Relaxed surfaces of HfScZr2N4 (R-3m)

Miller indices refer to the conventional cell with roughly a = 3.2 Å, c = 31.5 Å. A slab's termination, or an adsorbate's site, needn't be the most stable one. Unless it was free, the lattice is the bulk crystal's, which may come from another functional.

A (01-18) slab (5 Hf, 20 N, 5 Sc and 10 Zr atoms), relaxed in r2SCAN:
40
Lattice="3.2147 0 0 0 12.8771 0 0 0 24.1493" pbc="T T F"
N 0 3.214 7.488
N 0 6.496 7.482
N 0 9.642 7.456
Sc 1.607 1.614 7.614
Zr 1.607 4.81 7.637
Hf 1.607 8.075 7.639
Zr 1.607 11.277 7.639
N 0 12.847 7.553
Sc 0 0.031 9.836
N 1.607 1.602 9.791
Zr 0 3.238 9.792
N 1.607 4.883 9.834
Hf 0 6.438 9.798
N 1.607 8.018 9.757
Zr 0 9.663 9.83
N 1.607 11.305 9.774
N 0 0.003 12.042
N 0 6.428 12.047
Zr 1.607 1.619 12.093
N 0 3.275 12.102
Hf 1.607 4.852 12.075
Zr 1.607 8.085 12.056
N 0 9.701 12.107
Sc 1.607 11.29 12.075
Zr 0 0.04 14.32
N 1.607 4.821 14.315
Sc 0 9.672 14.313
N 1.607 1.686 14.392
Hf 0 3.265 14.351
Zr 0 6.466 14.357
N 1.607 8.101 14.358
N 1.607 11.276 14.375
Hf 1.607 1.629 16.511
Zr 1.607 4.893 16.512
Sc 1.607 8.089 16.535
Zr 1.607 11.304 16.51
N 0 9.733 16.596
N 0 0.062 16.694
N 0 3.208 16.667
N 0 6.49 16.662

A (0 1 -1 11) slab (12 Hf, 48 N, 12 Sc and 24 Zr atoms), relaxed in r2SCAN:
96
Lattice="3.2147 0 0 0 29.3194 0 0 0 26.9888" pbc="T T F"
Sc 0 11.588 7.573
N 1.607 13.019 7.734
N 0 27.913 7.907
Zr 1.607 29.184 8.064
N 0 1.566 8.246
Zr 0 14.587 8.168
N 1.607 16.213 8.267
Hf 1.607 3.088 8.603
N 0 4.623 8.643
Hf 0 17.713 8.676
N 1.607 19.28 8.737
Zr 1.607 6.191 9.071
N 0 7.745 9.247
Zr 0 20.851 9.159
N 1.607 22.398 9.312
Sc 1.607 9.295 9.439
N 0 10.966 9.628
Sc 0 23.955 9.624
N 1.607 25.547 9.797
Zr 0 27.085 9.823
Zr 1.607 12.56 10.009
N 1.607 28.825 10.204
N 0 14.224 10.29
Hf 0 1.111 10.528
Hf 1.607 15.78 10.569
N 1.607 2.658 10.672
N 0 17.325 10.756
Zr 0 4.272 10.991
Zr 1.607 18.923 11.087
N 1.607 5.892 11.202
N 0 20.543 11.278
Sc 0 7.473 11.483
Sc 1.607 22.104 11.583
N 1.607 9.043 11.675
N 0 23.67 11.763
Zr 0 10.649 11.888
Zr 1.607 25.277 12.057
N 0 26.909 12.223
N 1.607 12.248 12.311
Hf 0 13.811 12.481
Hf 1.607 28.443 12.473
N 0 0.682 12.679
N 1.607 15.358 12.796
Zr 1.607 2.341 12.951
Zr 0 17.003 13.023
N 0 3.943 13.233
N 1.607 18.585 13.333
Sc 1.607 5.521 13.444
Sc 0 20.162 13.544
N 0 7.098 13.656
N 1.607 21.739 13.756
Zr 1.607 8.68 13.966
Zr 0 23.342 14.037
N 0 10.325 14.193
N 1.607 25.001 14.31
Hf 1.607 11.872 14.508
Hf 0 26.559 14.516
N 0 13.435 14.678
N 1.607 28.093 14.766
Zr 0 0.406 14.932
Zr 1.607 15.034 15.101
N 1.607 2.013 15.226
N 0 16.64 15.314
Sc 0 3.579 15.405
Sc 1.607 18.21 15.506
N 1.607 5.14 15.711
N 0 19.791 15.787
Zr 0 6.76 15.902
Zr 1.607 21.411 15.998
N 1.607 8.358 16.232
N 0 23.025 16.317
Hf 0 9.903 16.419
Hf 1.607 24.572 16.461
N 1.607 11.459 16.699
N 0 26.178 16.785
Zr 0 13.123 16.98
N 0 0.136 17.192
Zr 1.607 27.917 17.166
Sc 1.607 1.728 17.364
N 1.607 14.717 17.36
Sc 0 16.388 17.55
N 0 3.285 17.676
N 1.607 17.938 17.742
Zr 1.607 4.832 17.83
Zr 0 19.492 17.918
N 0 6.403 18.252
Hf 1.607 7.97 18.313
N 1.607 21.06 18.346
Hf 0 22.594 18.386
N 0 9.47 18.722
N 1.607 24.117 18.743
Zr 1.607 11.096 18.821
Zr 0 25.819 18.925
N 1.607 27.09 19.081
N 0 12.664 19.255
Sc 1.607 14.095 19.416

A (01-15) slab (8 Hf, 32 N, 8 Sc and 16 Zr atoms), relaxed in r2SCAN:
64
Lattice="6.4294 0 0 1.6073 11.4993 0 0 0 25.1892" pbc="T T F"
Sc 4.826 2.583 7.598
N 3.334 1.186 7.911
N 6.314 1.183 7.908
Zr 3.215 11.372 8.223
Zr 6.43 11.176 8.315
N 4.791 9.645 8.441
N 1.642 9.652 8.448
Hf 6.427 8.142 8.924
Hf 3.222 8.18 8.889
N 1.613 6.606 9.071
N 4.816 6.646 9.147
Zr 3.201 5.034 9.423
Zr 6.446 5.018 9.408
N 4.824 3.351 9.62
N 1.607 3.501 9.779
Sc 3.182 1.876 10.034
Sc 6.462 1.875 10.037
N 1.608 0.263 10.313
N 4.825 0.223 10.372
Zr 1.6 10.159 10.77
Zr 4.832 10.161 10.767
N 3.213 8.539 10.947
N 6.432 8.538 10.976
Hf 1.605 7.01 11.372
Hf 4.826 7.026 11.382
N 6.423 5.451 11.536
N 3.221 5.459 11.553
Zr 4.822 3.831 11.912
Zr 1.606 3.853 12.001
N 3.216 2.243 12.221
N 6.427 2.242 12.223
Sc 1.609 0.698 12.59
Sc 4.821 0.691 12.599
N 1.61 10.646 12.967
N 4.82 10.645 12.969
Zr 6.431 9.035 13.189
Zr 3.215 9.057 13.277
N 4.816 7.43 13.637
N 1.614 7.437 13.653
Hf 3.21 5.863 13.807
Hf 6.431 5.878 13.817
N 4.824 4.35 14.242
N 1.604 4.35 14.213
Zr 3.205 2.728 14.422
Zr 6.437 2.729 14.419
N 1.605 1.166 14.817
N 4.822 1.126 14.877
Sc 1.575 11.014 15.152
Sc 4.855 11.012 15.155
N 6.43 9.388 15.41
N 3.213 9.537 15.569
Zr 1.591 7.871 15.781
Zr 4.836 7.854 15.766
N 3.221 6.242 16.042
N 6.424 6.283 16.118
Hf 1.609 4.747 16.265
Hf 4.814 4.708 16.301
N 3.246 3.244 16.748
N 6.395 3.236 16.741
Zr 1.607 1.713 16.874
Zr 4.822 1.516 16.967
N 0.115 0.206 17.281
N 3.095 0.203 17.278
Sc 3.211 10.306 17.591
